Relaxed structures from a DFT study of RhHCl2 adsorbed on Al/Rh-terminated RhAl(110)

They can include metastable forms and reference structures, such as a clean host or a free molecule. Learned potentials proposed many of the starting structures, and made any amorphous part.

A slab (Al32Cl2HRh33), relaxed in rev-vdW-DF2 with the first 32 atoms held:
68
Lattice="10.3569 0 0 -3.4523 9.7646 0 0 0 22.5" pbc="T T F"
Rh 0.863 1.221 6
Al 3.452 1.221 6
Rh 6.042 1.221 6
Al 8.631 1.221 6
Al 0 3.662 6
Rh 2.589 3.662 6
Al 5.178 3.662 6
Rh 7.768 3.662 6
Rh -0.863 6.103 6
Al 1.726 6.103 6
Rh 4.315 6.103 6
Al 6.905 6.103 6
Al -1.726 8.544 6
Rh 0.863 8.544 6
Al 3.452 8.544 6
Rh 6.042 8.544 6
Al 0 0 8.114
Rh 2.589 0 8.114
Al 5.178 0 8.114
Rh 7.768 0 8.114
Rh -0.863 2.441 8.114
Al 1.726 2.441 8.114
Rh 4.315 2.441 8.114
Al 6.905 2.441 8.114
Al -1.726 4.882 8.114
Rh 0.863 4.882 8.114
Al 3.452 4.882 8.114
Rh 6.042 4.882 8.114
Rh -2.589 7.324 8.114
Al 0 7.324 8.114
Rh 2.589 7.324 8.114
Al 5.179 7.324 8.114
Rh 0.864 1.219 10.18
Rh 6.039 1.223 10.21
Al -0.003 3.658 10.233
Rh 2.603 3.659 10.2
Al 5.186 3.666 10.247
Rh 7.768 3.657 10.191
Rh -0.863 6.104 10.178
Al 1.715 6.111 10.247
Rh 4.319 6.099 10.196
Al 6.923 6.101 10.241
Al -1.725 8.546 10.238
Rh 0.859 8.549 10.189
Al 3.444 8.539 10.242
Rh 6.029 8.546 10.197
Al 3.453 1.231 10.268
Al 8.63 1.212 10.27
Rh 0.833 4.859 12.234
Rh -2.564 7.347 12.241
Rh 2.568 0.004 12.259
Rh -0.838 2.435 12.258
Rh 4.396 2.471 12.311
Al 3.36 4.913 12.336
Rh 6.158 4.862 12.269
Al 5.236 7.299 12.335
Rh 2.519 7.367 12.253
Rh 4.25 9.733 12.301
Al 5.115 0.025 12.395
Al 10.351 0.002 12.419
Al 1.725 2.437 12.406
Al 6.976 2.421 12.423
Al -1.693 4.884 12.453
Al -0.016 7.311 12.453
H 5.974 5.851 13.818
Rh 4.348 6.003 14.258
Cl 4.196 3.649 14.608
Cl 4.2 8.365 14.584

A slab (Al32Cl2HRh33), relaxed in rev-vdW-DF2 with the first 32 atoms held:
68
Lattice="10.3569 0 0 -3.4523 9.7646 0 0 0 22.5" pbc="T T F"
Rh 0.863 1.221 6
Al 3.452 1.221 6
Rh 6.042 1.221 6
Al 8.631 1.221 6
Al 0 3.662 6
Rh 2.589 3.662 6
Al 5.178 3.662 6
Rh 7.768 3.662 6
Rh -0.863 6.103 6
Al 1.726 6.103 6
Rh 4.315 6.103 6
Al 6.905 6.103 6
Al -1.726 8.544 6
Rh 0.863 8.544 6
Al 3.452 8.544 6
Rh 6.042 8.544 6
Al 0 0 8.114
Rh 2.589 0 8.114
Al 5.178 0 8.114
Rh 7.768 0 8.114
Rh -0.863 2.441 8.114
Al 1.726 2.441 8.114
Rh 4.315 2.441 8.114
Al 6.905 2.441 8.114
Al -1.726 4.882 8.114
Rh 0.863 4.882 8.114
Al 3.452 4.882 8.114
Rh 6.042 4.882 8.114
Rh -2.589 7.324 8.114
Al 0 7.324 8.114
Rh 2.589 7.324 8.114
Al 5.179 7.324 8.114
Rh 0.862 1.222 10.184
Al 3.451 1.224 10.244
Rh 6.056 1.217 10.201
Al 0.007 3.655 10.239
Rh 2.598 3.669 10.203
Rh 7.76 3.664 10.198
Rh -0.872 6.108 10.189
Al 1.72 6.092 10.246
Rh 4.312 6.099 10.177
Al 6.906 6.087 10.244
Rh 0.859 8.538 10.195
Rh 6.051 8.565 10.179
Al 8.622 1.224 10.264
Al 5.178 3.666 10.276
Al -1.723 8.539 10.261
Al 3.427 8.557 10.251
Rh 0.848 4.868 12.246
Al 5.174 7.415 12.165
Rh 2.571 0.015 12.259
Rh 7.686 0.023 12.331
Rh -0.855 2.429 12.255
Rh 4.306 2.421 12.264
Rh 6.075 4.858 12.302
Rh 2.483 7.333 12.27
Rh 7.752 7.278 12.292
Al 0.009 0.006 12.392
Al 5.126 0.003 12.445
Al 6.891 2.449 12.439
Al 1.723 2.45 12.437
Al -1.677 4.84 12.386
Al -0.038 7.326 12.435
Al 3.446 4.856 12.504
H 2.832 6.634 13.953
Rh 4.491 6.438 14.099
Cl 6.888 6.248 14.564
Cl 4.556 8.908 14.675

A slab (Al32Cl2HRh33), relaxed in rev-vdW-DF2 with the first 32 atoms held:
68
Lattice="10.3569 0 0 -3.4523 9.7646 0 0 0 22.5" pbc="T T F"
Rh 0.863 1.221 6
Al 3.452 1.221 6
Rh 6.042 1.221 6
Al 8.631 1.221 6
Al 0 3.662 6
Rh 2.589 3.662 6
Al 5.178 3.662 6
Rh 7.768 3.662 6
Rh -0.863 6.103 6
Al 1.726 6.103 6
Rh 4.315 6.103 6
Al 6.905 6.103 6
Al -1.726 8.544 6
Rh 0.863 8.544 6
Al 3.452 8.544 6
Rh 6.042 8.544 6
Al 0 0 8.114
Rh 2.589 0 8.114
Al 5.178 0 8.114
Rh 7.768 0 8.114
Rh -0.863 2.441 8.114
Al 1.726 2.441 8.114
Rh 4.315 2.441 8.114
Al 6.905 2.441 8.114
Al -1.726 4.882 8.114
Rh 0.863 4.882 8.114
Al 3.452 4.882 8.114
Rh 6.042 4.882 8.114
Rh -2.589 7.324 8.114
Al 0 7.324 8.114
Rh 2.589 7.324 8.114
Al 5.179 7.324 8.114
Rh 0.867 1.218 10.197
Al 3.461 1.228 10.233
Rh 6.067 1.203 10.197
Al 0.005 3.672 10.238
Rh 2.587 3.663 10.18
Al 5.175 3.651 10.233
Rh 7.772 3.656 10.184
Rh -0.88 6.115 10.193
Al 1.718 6.094 10.238
Rh 4.319 6.099 10.196
Al 6.903 6.095 10.25
Al -1.72 8.548 10.25
Rh 0.87 8.542 10.184
Rh 6.029 8.552 10.21
Al 8.638 1.218 10.259
Al 3.457 8.538 10.258
Rh 2.643 0.013 12.238
Rh 4.329 2.432 12.238
Rh -0.846 2.481 12.238
Rh 6.047 4.826 12.238
Rh 2.558 7.294 12.237
Rh 0.864 4.881 12.25
Rh -2.54 7.29 12.278
Rh 4.328 9.754 12.314
Al 5.187 0.011 12.412
Al 0.097 0.068 12.408
Al 6.897 2.429 12.412
Al 1.76 2.47 12.447
Al 3.436 4.84 12.446
Al -1.71 4.891 12.447
Al 5.147 7.206 12.405
Al -0.002 7.305 12.447
H 7.372 7.62 13.961
Rh 5.995 8.57 14.162
Cl 7.522 0.146 14.728
Cl 6.658 8.071 16.283

A slab (Al32Cl2HRh33), relaxed in rev-vdW-DF2 with the first 32 atoms held:
68
Lattice="10.3569 0 0 -3.4523 9.7646 0 0 0 22.5" pbc="T T F"
Rh 0.863 1.221 6
Al 3.452 1.221 6
Rh 6.042 1.221 6
Al 8.631 1.221 6
Al 0 3.662 6
Rh 2.589 3.662 6
Al 5.178 3.662 6
Rh 7.768 3.662 6
Rh -0.863 6.103 6
Al 1.726 6.103 6
Rh 4.315 6.103 6
Al 6.905 6.103 6
Al -1.726 8.544 6
Rh 0.863 8.544 6
Al 3.452 8.544 6
Rh 6.042 8.544 6
Al 0 0 8.114
Rh 2.589 0 8.114
Al 5.178 0 8.114
Rh 7.768 0 8.114
Rh -0.863 2.441 8.114
Al 1.726 2.441 8.114
Rh 4.315 2.441 8.114
Al 6.905 2.441 8.114
Al -1.726 4.882 8.114
Rh 0.863 4.882 8.114
Al 3.452 4.882 8.114
Rh 6.042 4.882 8.114
Rh -2.589 7.324 8.114
Al 0 7.324 8.114
Rh 2.589 7.324 8.114
Al 5.179 7.324 8.114
Rh 0.866 1.217 10.178
Rh 6.027 1.232 10.188
Al 8.637 1.232 10.237
Rh 2.601 3.646 10.199
Al -0.008 3.661 10.234
Rh 7.755 3.676 10.191
Rh -0.863 6.108 10.186
Rh 4.316 6.103 10.231
Al -1.726 8.545 10.236
Rh 0.875 8.534 10.191
Al 3.458 8.544 10.235
Rh 6.042 8.541 10.188
Al 3.451 1.215 10.255
Al 5.178 3.658 10.258
Al 1.722 6.106 10.26
Al 6.917 6.109 10.251
Rh 7.77 0.023 12.217
Rh -0.852 2.448 12.25
Rh 0.822 4.863 12.243
Rh -0.878 9.754 12.243
Rh 4.347 2.424 12.321
Al 3.364 4.885 12.322
Rh 6.088 4.855 12.3
Rh -2.577 7.348 12.252
Rh 2.544 7.416 12.288
Al -0.002 0.02 12.442
Al 5.162 0.022 12.366
Al 1.7 2.425 12.411
Al 6.964 2.437 12.43
Al -0.015 7.313 12.441
Al 5.235 7.318 12.412
Al 8.623 4.88 12.472
H 5.942 4.935 14.082
Rh 4.33 4.857 14.502
Cl 3.986 7.185 14.506
Cl 4.443 2.582 14.813

A slab (Al32Cl2HRh33), relaxed in rev-vdW-DF2 with the first 32 atoms held:
68
Lattice="10.3569 0 0 -3.4523 9.7646 0 0 0 22.5" pbc="T T F"
Rh 0.863 1.221 6
Al 3.452 1.221 6
Rh 6.042 1.221 6
Al 8.631 1.221 6
Al 0 3.662 6
Rh 2.589 3.662 6
Al 5.178 3.662 6
Rh 7.768 3.662 6
Rh -0.863 6.103 6
Al 1.726 6.103 6
Rh 4.315 6.103 6
Al 6.905 6.103 6
Al -1.726 8.544 6
Rh 0.863 8.544 6
Al 3.452 8.544 6
Rh 6.042 8.544 6
Al 0 0 8.114
Rh 2.589 0 8.114
Al 5.178 0 8.114
Rh 7.768 0 8.114
Rh -0.863 2.441 8.114
Al 1.726 2.441 8.114
Rh 4.315 2.441 8.114
Al 6.905 2.441 8.114
Al -1.726 4.882 8.114
Rh 0.863 4.882 8.114
Al 3.452 4.882 8.114
Rh 6.042 4.882 8.114
Rh -2.589 7.324 8.114
Al 0 7.324 8.114
Rh 2.589 7.324 8.114
Al 5.179 7.324 8.114
Rh 0.866 1.221 10.187
Rh 6.024 1.228 10.191
Al 8.622 1.211 10.237
Al 0.002 3.657 10.235
Rh 2.589 3.661 10.231
Rh 7.752 3.672 10.188
Rh -0.849 6.096 10.191
Rh 4.334 6.097 10.199
Al -1.727 8.543 10.236
Rh 0.858 8.542 10.186
Rh 6.045 8.543 10.178
Al 3.45 8.553 10.234
Al 3.451 1.207 10.251
Al 5.182 3.664 10.258
Al 1.721 6.106 10.26
Al 6.909 6.106 10.255
Rh 9.473 2.431 12.217
Rh -2.585 7.341 12.243
Rh 2.593 7.369 12.243
Rh 4.312 9.752 12.25
Rh 4.355 2.408 12.3
Rh 0.761 4.894 12.288
Rh 6.068 4.858 12.321
Al 3.419 4.964 12.321
Rh -0.882 9.746 12.252
Al 1.749 2.389 12.411
Al 6.927 2.388 12.431
Al 8.604 4.89 12.366
Al 0.004 7.341 12.441
Al 5.184 7.354 12.41
Al 6.884 9.76 12.441
Al 5.177 0.009 12.472
H 4.24 2.519 14.085
Cl 1.462 3.605 14.505
Rh 3.772 4.063 14.503
Cl 5.946 4.735 14.815
